Relaxed structures: Fm-3m ScAs(100) on P42/mnm IrO2(110)

5 cells of ScAs(100) on 4 of IrO2(110), with [031] along [1-12]; the film is strained by +3.4% and +3.3% in the plane and −1.2% along its normal. The learned potential PET-MAD placed the film on the substrate, for up to three pairs of terminations. DFT then relaxed up to 6 Å on each side of the interface, with the rest of the substrate held and the rest of the film rigid, and the same atoms of each slab alone.

The interface (25 As, 32 Ir, 64 O and 25 Sc atoms), relaxed in r2SCAN+rVV10:
146
Lattice="6.3177 6.3217 0 -6.3177 6.3217 0 0 0 38.4" pbc="T T F"
O 0 0.019 7.118
O -3.159 6.34 7.118
O 0 6.34 7.118
O 3.158 6.34 7.118
O -1.579 1.975 8.231
O 1.579 1.975 8.231
O -1.579 4.38 8.226
O 1.58 4.38 8.226
O -1.579 8.297 8.231
O 1.579 8.297 8.231
O -1.579 10.702 8.226
O 1.58 10.702 8.226
Ir -4.738 6.339 8.266
Ir -1.579 6.339 8.266
Ir 1.58 6.339 8.266
Ir 4.739 6.339 8.266
Ir -3.159 3.179 8.351
Ir 0 3.179 8.351
Ir 3.159 3.179 8.351
Ir 0 9.5 8.351
O -0.001 0.012 9.517
O -3.16 6.334 9.517
O -0.001 6.334 9.517
O 3.158 6.334 9.517
O -0.001 3.142 10.268
O -3.159 9.464 10.268
O -0.001 9.464 10.268
O 3.158 9.464 10.268
Ir -1.58 3.159 11.466
Ir 1.579 3.159 11.466
O -4.738 5.105 11.455
O -1.579 5.105 11.455
O 1.58 5.105 11.455
O 4.739 5.105 11.455
Ir -6.317 6.32 11.461
Ir -3.159 6.32 11.461
Ir 0 6.32 11.461
Ir 3.159 6.32 11.461
O -4.739 7.533 11.463
O -1.58 7.533 11.463
O 1.579 7.533 11.463
O 4.738 7.533 11.463
Ir -1.58 9.48 11.466
Ir 1.579 9.48 11.466
O -3.159 3.161 12.686
O 0 3.161 12.686
O 3.159 3.161 12.686
O 0 9.483 12.686
O 0 0 13.429
O -3.159 6.322 13.429
O 0 6.322 13.429
O 3.159 6.322 13.429
O -1.583 1.949 14.631
O 1.585 1.948 14.631
Ir -3.155 3.16 14.621
Ir 0.001 3.155 14.638
Ir 3.155 3.162 14.62
O -1.573 4.366 14.636
O 1.576 4.371 14.646
Ir -4.735 6.322 14.648
Ir 4.728 6.325 14.647
O -1.583 8.266 14.631
O 1.577 8.269 14.64
Ir -0.009 9.481 14.607
O -1.583 10.696 14.62
O 1.575 10.694 14.616
Ir -1.568 6.313 14.655
Ir 1.576 6.319 14.674
O -0.03 0.068 15.83
O -3.113 6.294 15.865
O -0.011 6.287 15.916
O 3.161 6.319 15.905
O -0.036 9.441 16.526
O -3.122 3.14 16.554
O -0.004 3.163 16.59
O 3.15 3.201 16.555
O -4.696 5.102 17.413
O -4.763 7.491 17.511
Ir 1.58 3.085 17.749
Ir -1.594 9.526 17.734
Ir 1.576 9.514 17.656
Ir -1.573 3.137 17.809
O 4.777 5.103 17.787
O 1.593 7.496 17.797
Ir 0.076 12.528 17.848
Ir -3.222 6.37 17.896
Ir -0.032 6.297 17.975
Ir 3.21 6.285 17.97
O -1.657 5.097 18.149
O 1.577 5.058 18.081
O 4.832 7.496 18.11
O -1.617 7.569 18.064
O 3.091 9.476 19.001
O 3.184 3.235 19.133
O -0.037 9.34 19.113
O 0.03 3.083 19.185
Sc 1.543 8.033 19.721
Sc 1.547 4.261 20.05
Sc -0.46 1.247 20.071
Sc -2.657 4.817 20.101
Sc -1.669 8.394 20.061
As 0.763 11.563 20.224
As -4.044 7.095 20.338
As 3.588 6.131 20.431
As -0.265 6.181 20.496
As 3.439 8.484 21.46
As -1.334 9.023 22.935
As 1.302 3.912 23.012
As -0.048 0.226 23.131
As -2.609 5.095 23.126
Sc -0.179 6.393 23.133
Sc 3.75 5.214 23.172
Sc -3.812 7.682 23.157
Sc 1.156 10.313 23.172
Sc -1.067 2.709 23.35
As 2.285 7.645 23.337
Sc -0.009 0.163 25.875
As -1.272 2.692 25.875
Sc 1.255 3.956 25.875
Sc -2.536 5.221 25.875
As 3.782 5.221 25.875
As -0.009 6.485 25.875
As -3.799 7.75 25.875
Sc 2.519 7.75 25.875
Sc -1.272 9.014 25.875
As 1.255 10.278 25.875
As -0.012 0.165 28.559
Sc -1.271 2.696 28.588
As 1.252 3.958 28.559
As -2.539 5.222 28.559
Sc 3.783 5.224 28.588
Sc -0.007 6.489 28.588
Sc -3.798 7.753 28.588
As 2.515 7.751 28.559
As -1.275 9.015 28.559
Sc 1.256 10.282 28.588
Sc -0.013 0.17 31.166
Sc 1.25 3.963 31.166
Sc -2.54 5.227 31.166
Sc 2.514 7.756 31.166
Sc -1.277 9.02 31.166
As -1.273 2.694 31.338
As 3.782 5.223 31.338
As -0.009 6.487 31.338
As -3.8 7.751 31.338
As 1.255 10.28 31.338

The strained slab of Fm-3m ScAs(100) alone (25 As and 25 Sc atoms), relaxed in r2SCAN+rVV10:
50
Lattice="6.3177 6.3217 0 -6.3177 6.3217 0 0 0 24" pbc="T T F"
As -1.295 2.698 6.537
As 3.759 5.227 6.537
As -0.031 6.491 6.537
As -3.822 7.755 6.537
As 1.232 10.284 6.537
Sc -0.035 0.173 6.708
Sc 1.228 3.966 6.708
Sc -2.562 5.23 6.708
Sc 2.492 7.759 6.708
Sc -1.299 9.024 6.708
As -0.033 0.169 9.316
Sc -1.296 2.697 9.287
As 1.231 3.962 9.316
As -2.56 5.226 9.316
Sc 3.759 5.226 9.287
Sc -0.032 6.49 9.287
Sc -3.823 7.755 9.287
As 2.494 7.755 9.316
As -1.296 9.019 9.316
Sc 1.231 10.284 9.287
Sc -0.029 0.168 12
As -1.292 2.696 12
Sc 1.235 3.961 12
Sc -2.556 5.225 12
As 3.762 5.225 12
As -0.029 6.489 12
As -3.82 7.754 12
Sc 2.498 7.754 12
Sc -1.292 9.018 12
As 1.235 10.283 12
As -0.032 0.169 14.684
Sc -1.291 2.7 14.713
As 1.231 3.962 14.684
As -2.559 5.226 14.684
Sc 3.763 5.229 14.713
Sc -0.028 6.493 14.713
Sc -3.818 7.757 14.713
As 2.495 7.755 14.684
As -1.296 9.019 14.684
Sc 1.236 10.286 14.713
Sc -0.034 0.174 17.291
Sc 1.23 3.967 17.291
Sc -2.561 5.231 17.291
Sc 2.493 7.76 17.291
Sc -1.297 9.025 17.291
As -1.293 2.698 17.463
As 3.761 5.227 17.463
As -0.029 6.491 17.463
As -3.82 7.756 17.463
As 1.234 10.284 17.463
